Relaxed surfaces of Ta5Nb2W5 (C2/m)

Miller indices refer to the conventional cell with roughly a = 9.8 Å, b = 4.6 Å, c = 9.8 Å, beta = 109.3°. A slab's termination, or an adsorbate's site, needn't be the most stable one. Unless it was free, the lattice is the bulk crystal's, which may come from another functional.

A (010) slab (8 Nb, 20 Ta and 20 W atoms), relaxed in r2SCAN:
48
Lattice="9.7053 0 0 3.2739 9.1751 0 0 0 21.758" pbc="T T F"
Nb 1.608 2.25 7.405
Nb 11.371 6.925 7.405
Ta 0 0 7.464
Ta 8.053 2.287 7.488
Ta 3.248 4.55 7.484
Ta 9.731 4.625 7.484
Ta 4.926 6.888 7.488
W 3.267 0.028 7.61
W 4.897 2.271 7.605
W 6.49 4.588 7.566
W 8.082 6.904 7.605
W 9.712 9.147 7.61
W 8.084 0.012 9.708
Ta 3.229 2.31 9.73
W 9.726 2.273 9.684
Ta 8.082 4.549 9.739
W 1.637 4.588 9.688
Ta 4.897 4.626 9.739
W 3.253 6.902 9.684
Ta 9.75 6.865 9.73
W 4.895 9.163 9.708
Ta 4.853 0 9.787
Nb 6.454 2.271 9.764
Nb 6.525 6.904 9.764
Ta 0 0 11.971
W 3.231 0.012 12.05
Nb 1.601 2.271 11.994
Ta 8.082 2.31 12.028
Ta 3.229 4.549 12.019
Ta 9.75 4.626 12.019
Ta 4.897 6.865 12.028
Nb 11.378 6.904 11.994
W 9.748 9.163 12.05
W 4.873 2.273 12.074
W 6.49 4.588 12.07
W 8.106 6.902 12.074
W 8.12 0.028 14.148
W 4.86 9.147 14.148
W 9.75 2.271 14.153
W 1.637 4.588 14.192
W 3.229 6.904 14.153
Ta 4.853 0 14.294
Ta 3.2 2.287 14.27
Ta 8.101 4.55 14.274
Ta 4.878 4.625 14.274
Ta 9.779 6.888 14.27
Nb 6.46 2.25 14.353
Nb 6.519 6.925 14.353

A (010) slab with O added as an adsorbate (8 Nb, 1 O, 20 Ta and 20 W atoms), relaxed in r2SCAN with the first 24 atoms held:
49
Lattice="9.7053 0 0 3.2739 9.1751 0 0 0 21.758" pbc="T T F"
Ta 0 0 6.214
Nb 1.608 2.25 6.155
Ta 8.053 2.287 6.238
Ta 3.248 4.55 6.234
Ta 9.731 4.625 6.234
Ta 4.926 6.888 6.238
Nb 11.371 6.925 6.155
W 6.49 4.588 6.316
W 3.267 0.028 6.36
W 4.897 2.271 6.355
W 8.082 6.904 6.355
W 9.712 9.147 6.36
W 9.726 2.273 8.434
W 1.637 4.588 8.438
W 3.253 6.902 8.434
Ta 4.853 0 8.537
W 8.084 0.012 8.458
Ta 3.229 2.31 8.48
Nb 6.454 2.271 8.514
Ta 8.082 4.549 8.489
Ta 4.897 4.626 8.489
Nb 6.525 6.904 8.514
Ta 9.75 6.865 8.48
W 4.895 9.163 8.458
Ta 0.002 0.003 10.717
Nb 1.597 2.266 10.739
Nb 11.384 6.906 10.738
W 3.236 0.02 10.806
W 4.871 2.275 10.827
Ta 8.08 2.315 10.778
Ta 3.222 4.544 10.762
W 6.488 4.594 10.826
Ta 9.754 4.625 10.763
Ta 4.898 6.867 10.783
W 8.107 6.912 10.824
W 9.748 9.163 10.795
W 8.119 0.031 12.901
W 9.732 2.257 12.913
W 1.633 4.578 12.935
W 3.248 6.908 12.893
W 4.87 9.172 12.914
Ta 3.195 2.288 13.03
Ta 9.782 6.9 12.996
Ta 4.864 0.024 13.077
Nb 6.484 2.181 13.106
Ta 4.881 4.644 13.084
Ta 8.087 4.583 13.082
Nb 6.51 6.995 13.132
O 6.488 4.999 14.228

A (010) slab with O added as an adsorbate (8 Nb, 1 O, 20 Ta and 20 W atoms), relaxed in r2SCAN with the first 24 atoms held:
49
Lattice="9.7053 0 0 3.2739 9.1751 0 0 0 21.758" pbc="T T F"
Ta 0 0 6.214
Nb 1.608 2.25 6.155
Ta 8.053 2.287 6.238
Ta 3.248 4.55 6.234
Ta 9.731 4.625 6.234
Ta 4.926 6.888 6.238
Nb 11.371 6.925 6.155
W 6.49 4.588 6.316
W 3.267 0.028 6.36
W 4.897 2.271 6.355
W 8.082 6.904 6.355
W 9.712 9.147 6.36
W 9.726 2.273 8.434
W 1.637 4.588 8.438
W 3.253 6.902 8.434
Ta 4.853 0 8.537
W 8.084 0.012 8.458
Ta 3.229 2.31 8.48
Nb 6.454 2.271 8.514
Ta 8.082 4.549 8.489
Ta 4.897 4.626 8.489
Nb 6.525 6.904 8.514
Ta 9.75 6.865 8.48
W 4.895 9.163 8.458
Ta 0 0 10.72
Nb 1.596 2.264 10.74
Nb 11.383 6.911 10.74
W 3.234 0.011 10.806
W 4.872 2.27 10.827
Ta 8.081 2.314 10.78
Ta 3.219 4.546 10.755
W 6.49 4.588 10.818
Ta 9.76 4.63 10.755
Ta 4.898 6.861 10.78
W 8.107 6.905 10.827
W 9.745 9.164 10.806
W 8.107 0.028 12.908
W 9.729 2.261 12.902
W 1.637 4.588 12.93
W 3.25 6.915 12.902
W 4.872 9.148 12.908
Ta 3.197 2.277 13.017
Ta 9.782 6.898 13.017
Ta 4.853 0 13.081
Nb 6.474 2.22 13.125
Ta 4.869 4.615 13.072
Ta 8.11 4.56 13.072
Nb 6.505 6.955 13.125
O 6.49 4.588 14.235

A (010) slab with O added as an adsorbate (8 Nb, 1 O, 20 Ta and 20 W atoms), relaxed in r2SCAN with the first 24 atoms held:
49
Lattice="9.7053 0 0 3.2739 9.1751 0 0 0 21.758" pbc="T T F"
Ta 0 0 6.214
Nb 1.608 2.25 6.155
Ta 8.053 2.287 6.238
Ta 3.248 4.55 6.234
Ta 9.731 4.625 6.234
Ta 4.926 6.888 6.238
Nb 11.371 6.925 6.155
W 6.49 4.588 6.316
W 3.267 0.028 6.36
W 4.897 2.271 6.355
W 8.082 6.904 6.355
W 9.712 9.147 6.36
W 9.726 2.273 8.434
W 1.637 4.588 8.438
W 3.253 6.902 8.434
Ta 4.853 0 8.537
W 8.084 0.012 8.458
Ta 3.229 2.31 8.48
Nb 6.454 2.271 8.514
Ta 8.082 4.549 8.489
Ta 4.897 4.626 8.489
Nb 6.525 6.904 8.514
Ta 9.75 6.865 8.48
W 4.895 9.163 8.458
Nb 1.597 2.266 10.739
Nb 11.377 6.906 10.737
Ta 3.272 9.17 10.718
W 3.228 0.021 10.799
W 4.877 2.285 10.829
Ta 8.084 2.308 10.778
Ta 3.233 4.55 10.784
W 6.492 4.603 10.822
Ta 9.755 4.621 10.762
Ta 4.902 6.871 10.783
W 8.107 6.903 10.813
W 9.75 9.166 10.803
W 8.107 0.009 12.922
W 9.759 2.246 12.903
W 11.333 4.589 12.918
W 3.227 6.948 12.912
W 4.854 9.153 12.917
Ta 8.108 4.557 12.998
Ta 9.782 6.889 13.021
Ta 8.135 9.119 13.011
Ta 3.236 2.323 13.093
Nb 6.431 2.285 13.141
Ta 4.892 4.729 13.09
Nb 6.529 6.972 13.125
O 4.753 2.973 14.219
